Relaxed structures from a DFT study of the aqueous cleavage of the Ga-N bond of Ga(OH)2(H2O)-NHGa(OH)2(H2O) (a cluster model of GaN) by acetic acid; 3 further explicit waters

They can include metastable forms and fragments. Learned potentials proposed many of the starting structures.

The reactants' complex (2 C, 2 Ga, 19 H, 1 N and 11 O atoms, singlet), relaxed in B3LYP-D4 in a continuum of water:
35
pbc="F F F"
O 0.354 1.384 1.575
Ga -0.418 -0.277 1.692
O -0.268 -0.913 3.408
O -2.313 -0.099 1.316
N 0.21 -1.509 0.305
Ga -0.226 -1.101 -1.577
O 1.321 -1.457 -2.577
O -0.618 0.683 -1.881
O -1.673 -2.203 -1.932
O 3.341 -0.501 -1.335
C 3.066 0.58 -0.639
C 4.152 1.008 0.305
O 1.987 1.172 -0.729
O -2.625 1.727 -0.466
O -3.204 -2.307 0.254
O -1.219 3.512 1.111
H 0.966 1.422 0.814
H -0.718 -1.763 3.52
H -2.505 0.633 0.621
H -2.719 -0.951 0.944
H 1.229 -1.591 0.386
H 1.481 -2.408 -2.685
H 0.193 1.174 -1.66
H -2.123 -1.98 -2.761
H -2.709 -2.301 -0.615
H -0.157 -2.443 0.519
H 4.047 0.412 1.228
H 5.146 0.805 -0.115
H 4.042 2.069 0.559
H -2.222 2.482 0.027
H -1.887 1.386 -1.048
H -0.634 2.742 1.356
H -4.145 -2.294 0.021
H 2.524 -0.848 -1.871
H -1.675 3.756 1.93

The products' complex (2 C, 2 Ga, 19 H, 1 N and 11 O atoms, singlet), relaxed in B3LYP-D4 in a continuum of water:
35
pbc="F F F"
O 0.844 1.765 1.752
Ga -0.45 1.005 2.87
O -0.493 1.783 4.545
O -2.037 0.894 1.942
N 0.09 -0.868 3.292
Ga -0.513 0.27 -1.319
O -1.231 1.897 -1.785
O -1.623 -0.699 -0.23
O 1.184 0.581 -0.455
O 1.154 0.604 -3.743
C 0.698 -0.541 -3.685
C 0.997 -1.598 -4.714
O -0.089 -0.936 -2.712
O -2.353 3.159 0.328
O -0.151 -2.56 0.933
O 2.268 -1.756 0.054
H 1.667 1.979 2.217
H -0.78 2.707 4.504
H -1.753 3.858 0.628
H -2.203 1.728 1.446
H 1.063 -0.907 3.61
H -0.627 2.419 -2.335
H -0.772 -1.937 0.447
H 1.088 1.07 0.455
H 1.668 -0.286 -0.277
H -0.485 -1.254 4.048
H 1.49 -2.452 -4.223
H 1.641 -1.203 -5.509
H 0.054 -1.97 -5.143
H -1.846 -0.158 0.572
H -1.908 2.763 -0.467
H 0.003 -1.511 2.481
H -0.55 -3.441 0.893
H 1.429 -2.199 0.343
H 2.53 -2.207 -0.763

An intermediate (2 C, 2 Ga, 19 H, 1 N and 11 O atoms, singlet), relaxed in B3LYP-D4 in a continuum of water:
35
pbc="F F F"
O -0.984 -1.555 3.505
Ga -0.863 -0.671 1.891
O 0.26 0.809 2.039
O -2.579 -0.232 1.296
N -0.115 -1.811 0.456
Ga 0.526 -0.922 -1.17
O -1.391 -0.637 -1.894
O 2.509 -1.025 -0.49
O 0.961 -1.791 -2.735
O 2.703 1.376 -1.687
C 1.589 1.792 -1.334
C 1.28 3.261 -1.218
O 0.595 1.006 -1.024
O -3.238 -2.066 -0.576
O 2.651 -0.401 2.082
O -2.178 1.648 -0.653
H -0.112 -1.69 3.904
H 0.32 1.254 1.177
H -3.145 -1.415 0.169
H -3.18 -0.011 2.023
H -0.827 -2.503 0.198
H -2.068 -1.279 -1.539
H 2.613 -0.812 0.487
H -1.217 1.8 -0.58
H 1.881 -2.09 -2.713
H 0.658 -2.349 0.86
H 0.447 3.51 -1.894
H 2.157 3.871 -1.464
H 0.944 3.479 -0.193
H 2.904 -0.25 -0.958
H -4.139 -1.952 -0.913
H 1.806 0.129 2.143
H 3.367 0.218 2.287
H -1.744 0.245 -1.601
H -2.39 1.067 0.121

A reactant or product on its own (2 Ga, 9 H, 1 N and 6 O atoms, singlet), relaxed in B3LYP-D4 in a continuum of water:
18
pbc="F F F"
O -0.517 -1.581 -1.218
Ga 0.485 -1.435 0.378
O -0.716 -1.233 1.777
O 1.844 -2.663 0.526
N 1.234 0.393 0.251
Ga -0.198 1.701 -0.057
O -0.881 0.864 -1.71
O -1.45 1.53 1.27
O 0.253 3.384 -0.599
H -0.039 -2.058 -1.913
H -1.351 -1.961 1.838
H 1.505 -3.556 0.693
H -1.798 1.09 -1.943
H 1.934 0.441 -0.496
H -0.809 -0.175 -1.631
H -1.407 0.604 1.59
H 0.181 4.025 0.124
H 1.729 0.631 1.117

A reactant or product on its own (1 Ga, 6 H, 1 N and 3 O atoms, singlet), relaxed in B3LYP-D4 in a continuum of water:
11
pbc="F F F"
N -1.009 0.33 1.095
Ga 0.373 -0.023 -0.336
O 0.257 -1.812 -0.792
O -0.131 1.22 -1.605
O 2.028 0.35 0.393
H -0.993 1.308 1.403
H -1.96 0.133 0.764
H -0.557 -2.003 -1.281
H 0.431 1.177 -2.392
H -0.851 -0.251 1.925
H 2.411 -0.427 0.827
